Relaxed structures: Rh2Si on AlGaSb2(001)

The contact is strained to fit the semiconductor's face, in one or more orientations, and the learned potential PET-MAD chose the terminations. DFT then relaxed each cell, with the semiconductor's middle held.

A periodic cell with two interfaces (Al30Ga25Rh73Sb48Si32), relaxed in r2SCAN:
208
Lattice="8.7165 0 0 0 13.0747 0 -3.528 -5.5305 37.3153" pbc="T T T"
Sb 2.179 0 0
Sb 6.537 0 0
Sb 2.179 4.358 0
Sb 6.537 4.358 0
Sb 2.179 8.716 0
Sb 6.537 8.716 0
Al 2.179 2.179 1.544
Al 6.537 2.179 1.544
Al 2.179 6.537 1.544
Al 6.537 6.537 1.544
Al 2.179 10.896 1.544
Al 6.537 10.896 1.544
Sb 0 2.179 3.088
Sb 4.358 2.179 3.088
Sb 0 6.537 3.088
Sb 4.358 6.537 3.088
Sb 0 10.896 3.088
Sb 4.358 10.896 3.088
Ga 0 0 4.62
Ga 4.358 0 4.62
Ga 0 4.358 4.62
Ga 4.358 4.358 4.62
Ga 0 8.716 4.62
Ga 4.358 8.716 4.62
Sb 2.179 0 6.152
Sb 6.537 0 6.152
Sb 2.179 4.358 6.152
Sb 6.537 4.358 6.152
Sb 2.179 8.716 6.152
Sb 6.537 8.716 6.152
Al 6.556 10.86 7.632
Al 6.497 2.231 7.729
Al 2.244 6.53 7.674
Al 6.559 6.522 7.728
Al 2.186 10.894 7.69
Al 2.163 2.178 7.754
Sb 0.094 6.584 9.225
Sb -0.021 10.894 9.193
Sb 4.407 10.857 9.162
Sb -0.053 2.221 9.308
Sb 4.333 2.296 9.346
Sb 4.359 6.465 9.322
Ga 5.359 -0.006 10.312
Ga -0.823 -0.062 10.582
Ga 4.447 8.708 10.766
Ga 0.022 8.773 10.803
Ga -0.287 4.489 10.888
Ga 3.802 4.442 11.157
Sb 2.058 2.17 12.2
Sb 6.657 7.331 12.207
Sb 6.587 2.539 12.526
Sb 2.398 10.373 12.582
Sb 4.505 -0.261 12.853
Al -0.444 0.075 13.029
Rh 7.339 4.952 13.041
Sb 2.268 7.077 13.07
Rh 4.332 8.696 13.182
Rh 0.138 8.72 13.267
Rh 2.576 4.501 13.358
Rh 4.164 2.219 13.841
Al 6.544 9.649 13.796
Rh 0.174 2.348 13.97
Al 4.999 4.699 14.051
Rh 6.306 0.63 14.477
Al 0.172 10.783 14.527
Rh 4.783 -2.05 14.711
Rh 6.888 7.258 14.829
Al 0.204 4.624 14.871
Al 2.295 1.021 14.962
Rh 4.009 6.666 15.005
Rh 2.25 9.523 15.103
Rh 6.637 3.318 15.31
Rh 0.119 -0.106 15.418
Si 0.117 8.5 15.808
Si 4.54 8.8 15.812
Si 6.602 -1.113 15.957
Si 2.337 5.514 15.967
Si 2.261 -1.348 16.079
Si 4.688 2.286 16.094
Rh 2.164 3.162 16.136
Si 0.025 2.115 16.341
Rh 6.732 9.643 16.35
Rh 4.203 -0.024 16.4
Si 6.652 5.425 16.373
Rh 0.186 6.329 16.584
Rh 4.476 4.574 16.827
Rh 0.4 -2.275 17.137
Rh 6.754 1.193 17.167
Rh 2.563 7.705 17.219
Rh 5.682 7.321 17.393
Rh 3.762 10.448 17.427
Rh 1.667 0.712 17.581
Rh -0.576 3.947 17.64
Rh 6.395 -1.364 18.218
Rh 2.018 5.116 18.245
Rh -0.253 8.405 18.238
Rh 4.167 2.042 18.289
Si -0.206 -0.467 18.749
Si 3.99 6.214 18.744
Si 4.086 -0.317 18.767
Si 1.898 2.848 18.782
Si 6.293 2.845 18.845
Si 1.885 9.393 18.758
Si 6.282 9.417 18.79
Si -0.293 6.138 19.011
Rh 6.095 5.147 19.162
Rh 1.974 -1.392 19.289
Rh -0.259 1.799 19.311
Rh 4.132 8.507 19.36
Rh -0.558 -2.6 20.034
Rh 1.653 7.175 20.017
Rh 5.918 0.635 20.103
Rh 4.715 -2.129 20.215
Rh 3.657 3.908 20.216
Rh 2.588 1.054 20.336
Rh 0.429 4.231 20.288
Rh -1.886 7.593 20.311
Rh 6.545 3.202 21.138
Rh 4.257 6.421 21.104
Rh 2.267 9.645 21.112
Rh 0.106 -0.121 21.221
Si 6.61 -1.17 21.547
Si 4.399 2.024 21.515
Si 6.468 5.466 21.491
Si 0.048 8.565 21.51
Si 2.271 -1.143 21.61
Si -0.092 2.179 21.677
Si 2.194 5.29 21.695
Si 4.365 8.713 21.72
Rh -0.028 6.282 22.011
Rh 6.496 9.634 22.081
Rh 4.373 -0.346 22.225
Rh 1.989 2.976 22.244
Rh 0.313 -2.385 22.691
Rh -1.92 1.084 22.879
Rh 4.579 4.348 22.853
Rh 2.447 7.59 22.936
Rh 5.997 7.069 23.242
Rh 3.983 -2.902 23.614
Si -0.332 -0.317 23.767
Rh 2.04 -0.182 23.809
Rh 3.936 1.853 23.825
Rh -0.466 3.491 23.781
Si 1.818 -3.478 24.142
Rh 6.374 -1.465 24.147
Si -0.787 5.867 24.052
Si 3.953 6.196 24.147
Rh -0.212 8.297 24.1
Si 5.993 2.967 24.177
Rh 1.896 5.048 24.165
Si 6.156 9.26 24.331
Si 1.67 2.379 24.488
Si 4.344 -0.372 24.627
Rh 5.962 5.14 25.231
Rh 0.252 -2.095 25.342
Al 3.664 3.748 25.469
Al 1.861 7.311 25.483
Rh 4.56 7.918 25.572
Rh 0.199 0.951 25.709
Rh 5.986 1.11 25.663
Al -1.72 7.414 26.075
Al 2.258 -1.054 26.16
Al -1.056 3.09 26.246
Rh -0.011 5.695 26.17
Rh 2.581 -3.442 26.368
Rh 3.147 1.15 26.449
Rh -1.849 -3.299 26.475
Al -1.489 -0.782 26.504
Rh 4.75 -1.316 26.848
Rh 1.407 3.342 26.751
Rh 5.349 3.419 27.275
Ga 4.439 5.975 27.252
Sb 4.733 -3.734 27.877
Sb 0.474 -3.346 27.875
Sb 1.168 0.995 28.14
Sb -1.733 5.269 28.149
Sb 1.847 5.587 28.052
Sb 5.036 0.993 28.152
Ga 5.155 -1.354 29.536
Ga 0.9 3.357 29.498
Ga 0.821 -1.328 29.625
Ga 5.191 7.354 29.593
Ga 0.853 7.635 29.599
Ga 5.189 3.286 29.704
Sb -1.349 -1.172 31.163
Sb 3.009 -1.172 31.163
Sb -1.349 3.186 31.163
Sb 3.009 3.186 31.163
Sb -1.349 7.544 31.163
Sb 3.009 7.544 31.163
Al -1.349 -3.351 32.707
Al 3.009 -3.351 32.707
Al -1.349 1.007 32.707
Al 3.009 1.007 32.707
Al -1.349 5.365 32.707
Al 3.009 5.365 32.707
Sb 0.83 -3.351 34.252
Sb 5.189 -3.351 34.252
Sb 0.83 1.007 34.252
Sb 5.189 1.007 34.252
Sb 0.83 5.365 34.252
Sb 5.188 5.365 34.252
Ga 0.83 -1.172 35.784
Ga 5.189 -1.172 35.784
Ga 0.83 3.186 35.784
Ga 5.189 3.186 35.784
Ga 0.83 7.544 35.784
Ga 5.188 7.544 35.784

A periodic cell with two interfaces (Al31Ga24Rh98Sb48Si48), relaxed in r2SCAN:
249
Lattice="8.7165 0 0 0 13.0747 0 4.0423 -1.882 41.6181" pbc="T T T"
Sb 2.179 0 0
Sb 6.537 0 0
Sb 2.179 4.358 0
Sb 6.537 4.358 0
Sb 2.179 8.716 0
Sb 6.537 8.716 0
Al 2.179 2.179 1.544
Al 6.537 2.179 1.544
Al 2.179 6.537 1.544
Al 6.537 6.537 1.544
Al 2.179 10.896 1.544
Al 6.537 10.896 1.544
Sb 4.358 2.179 3.088
Sb 8.716 2.179 3.088
Sb 4.358 6.537 3.088
Sb 8.716 6.537 3.088
Sb 4.358 10.896 3.088
Sb 8.716 10.896 3.088
Ga 4.358 0 4.62
Ga 8.716 0 4.62
Ga 4.358 4.358 4.62
Ga 8.716 4.358 4.62
Ga 4.358 8.717 4.62
Ga 8.716 8.717 4.62
Sb 2.179 0 6.152
Sb 6.537 0 6.152
Sb 2.179 4.358 6.152
Sb 6.537 4.358 6.152
Sb 2.179 8.716 6.152
Sb 6.537 8.716 6.152
Al 2.13 2.219 7.664
Al 2.217 6.545 7.688
Al 6.537 6.515 7.686
Al 2.076 10.852 7.652
Al 6.542 10.91 7.727
Al 6.551 2.2 7.765
Sb 4.254 10.828 9.144
Sb 4.276 2.222 9.228
Sb 8.737 6.456 9.163
Sb 8.767 2.338 9.318
Sb 4.381 6.383 9.273
Sb 8.719 10.904 9.334
Ga 1.032 0.113 10.507
Ga 3.594 -0.073 10.622
Ga 8.473 8.587 10.747
Ga 4.447 8.665 10.711
Ga 3.886 4.174 11.017
Ga 9.324 4.49 10.989
Sb 6.185 -0.079 11.583
Sb 1.922 7.558 12.303
Al 4.439 6.408 12.498
Sb 7.315 5.659 12.675
Rh 2.236 4.952 12.778
Sb 8.925 1.36 13.021
Sb 9.224 10.772 13.033
Sb 3.569 11.086 12.957
Al 5.907 1.986 13.213
Rh 8.025 8.326 13.237
Rh 4.693 8.704 13.155
Al 6.486 10.353 13.175
Rh 4.973 4.278 13.352
Al 2.863 2.731 13.46
Rh 7.337 -0.573 14.069
Al 9.413 4.138 14.873
Rh 1.877 6.923 14.904
Al 3.477 -0.146 15.244
Rh 1.632 1.564 15.248
Rh 7.584 2.156 15.163
Si 6.422 4.197 15.193
Si 3.271 4.766 15.166
Rh 7.815 6.14 15.223
Rh 4.833 6.539 15.166
Al 6.468 8.46 15.16
Rh 5.02 10.607 15.246
Rh 2.141 10.732 15.229
Rh 4.454 2.255 15.256
Si 3.549 8.589 15.267
Si 9.169 8.872 15.29
Si 9.283 -0.597 15.403
Si 5.962 0.426 15.595
Rh 2.272 3.63 17.022
Rh 5.023 4.458 17.112
Rh 8.813 10.637 17.103
Rh 7.94 0.128 17.197
Rh 7.834 4.132 17.179
Si 6.222 6.471 17.2
Rh 8.053 8.023 17.232
Rh 4.918 8.503 17.241
Rh 2.107 8.776 17.178
Rh 2.041 -0.289 17.336
Si 9.114 2.161 17.286
Si 9.379 5.986 17.25
Rh 3.002 6.251 17.292
Si 6.491 10.326 17.28
Si 3.338 10.781 17.35
Rh 5.146 -0.753 17.379
Si 3.522 1.6 17.444
Rh 5.928 1.926 17.476
Rh 7.519 6.1 19.21
Si 9.235 -0.329 19.313
Rh 10.448 1.77 19.261
Rh 7.809 2.131 19.341
Si 6.356 3.993 19.253
Rh 9.548 4.369 19.299
Si 3.095 4.857 19.287
Rh 4.867 6.458 19.267
Rh 10.082 7.127 19.309
Si 3.43 8.314 19.291
Si 8.92 9.176 19.319
Rh 4.586 10.427 19.336
Rh 1.894 10.816 19.306
Rh 7.234 11.434 19.273
Si 6.097 0.436 19.401
Rh 4.255 2.865 19.353
Rh 6.619 8.719 19.41
Rh 3.763 0.049 19.481
Rh 10.594 -0.188 21.342
Rh 7.958 0.183 21.35
Rh 5.907 1.927 21.338
Rh 2.469 3.552 21.346
Rh 7.698 4.198 21.325
Si 9.434 5.816 21.327
Rh 3.026 6.294 21.325
Si 6.236 6.654 21.311
Rh 2.139 8.91 21.327
Si 3.315 11.032 21.337
Rh 5.418 -0.866 21.389
Si 3.589 1.503 21.408
Si 9.132 2.319 21.369
Rh 5.057 4.562 21.363
Rh 8.289 7.859 21.352
Rh 4.773 8.511 21.354
Si 6.517 10.165 21.357
Rh 8.827 10.64 21.356
Rh 9.558 4.372 23.341
Rh 10.074 7.145 23.335
Rh 6.61 8.702 23.341
Si 9.25 -0.37 23.376
Rh 3.744 0.006 23.387
Si 6.059 0.458 23.395
Rh 10.426 1.749 23.362
Rh 7.732 2.136 23.369
Rh 4.305 2.758 23.422
Si 6.349 4.013 23.396
Si 3.161 4.813 23.369
Rh 7.516 6.095 23.405
Rh 4.864 6.505 23.362
Si 3.418 8.367 23.398
Si 8.928 9.196 23.358
Rh 4.613 10.461 23.387
Rh 10.674 10.824 23.368
Rh 7.196 11.452 23.379
Si 9.374 5.863 25.34
Rh 2.998 6.306 25.308
Rh 5.414 -0.858 25.394
Rh 10.606 -0.151 25.425
Rh 7.942 0.146 25.39
Si 3.593 1.524 25.425
Si 9.174 2.207 25.354
Rh 7.819 4.122 25.418
Rh 5.074 4.586 25.404
Si 6.214 6.67 25.436
Rh 8.216 7.947 25.375
Rh 4.828 8.551 25.426
Rh 10.864 8.938 25.432
Si 6.542 10.171 25.422
Rh 8.841 10.669 25.381
Si 3.312 11.051 25.413
Rh 5.923 1.918 25.486
Rh 11.094 3.553 25.472
Si 6.35 3.87 27.332
Si 3.119 4.938 27.285
Rh 10.019 7.113 27.299
Si 9.264 -0.221 27.401
Rh 3.798 -0.002 27.354
Rh 7.901 2.085 27.362
Rh 4.755 6.588 27.43
Si 8.917 9.173 27.359
Rh 4.581 10.452 27.45
Si 6.146 0.432 27.503
Rh 4.252 2.887 27.471
Rh 7.462 5.993 27.535
Si 3.299 8.41 27.511
Rh 10.546 10.913 27.512
Rh 7.298 11.412 27.544
Rh 6.648 8.671 27.572
Rh 10.54 1.747 27.789
Rh 9.579 4.372 27.796
Si 3.806 1.363 29.289
Si 6.154 6.788 29.345
Rh 6.097 2.1 29.403
Si 9.113 2.511 29.386
Rh 11.42 6.232 29.388
Si 6.243 10.265 29.378
Si 3.326 10.645 29.433
Rh 8.207 0.261 29.481
Al 11.509 3.714 29.524
Rh 5.058 4.708 29.497
Si 9.009 6.676 29.453
Rh 10.334 8.892 29.525
Rh 5.216 -0.732 29.595
Al 8.913 10.909 29.572
Al 7.384 4.338 29.678
Rh 4.541 8.55 29.651
Rh 10.984 -0.439 29.827
Rh 7.509 8.466 30.265
Rh 9.514 4.643 30.626
Al 6.442 0.598 31.367
Rh 4.178 2.455 31.426
Al 11.711 7.591 31.39
Rh 7.229 11.175 31.382
Rh 8.245 2.263 31.542
Sb 3.854 -0.183 31.933
Al 10.594 2.812 31.924
Sb 9.243 -0.112 31.986
Sb 5.127 4.864 32.088
Sb 5.465 9.155 32.148
Sb 9.177 8.986 32.189
Sb 7.976 4.804 32.697
Ga 4.062 6.952 33.725
Ga 4.055 10.918 33.832
Ga 8.393 11.092 33.843
Ga 4.087 2.581 33.854
Ga 8.366 2.496 33.995
Ga 8.421 7.094 33.99
Sb 6.221 2.476 35.466
Sb 10.58 2.476 35.466
Sb 6.221 6.835 35.466
Sb 10.58 6.835 35.466
Sb 6.221 11.193 35.466
Sb 10.58 11.193 35.466
Al 6.221 0.297 37.01
Al 10.58 0.297 37.01
Al 6.221 4.655 37.01
Al 10.58 4.655 37.01
Al 6.221 9.014 37.01
Al 10.58 9.014 37.01
Sb 4.042 0.297 38.554
Sb 8.401 0.297 38.554
Sb 4.042 4.655 38.554
Sb 8.401 4.655 38.554
Sb 4.042 9.014 38.554
Sb 8.401 9.014 38.554
Ga 4.042 2.476 40.086
Ga 8.401 2.476 40.086
Ga 4.042 6.835 40.086
Ga 8.401 6.835 40.086
Ga 4.042 11.193 40.086
Ga 8.401 11.193 40.086
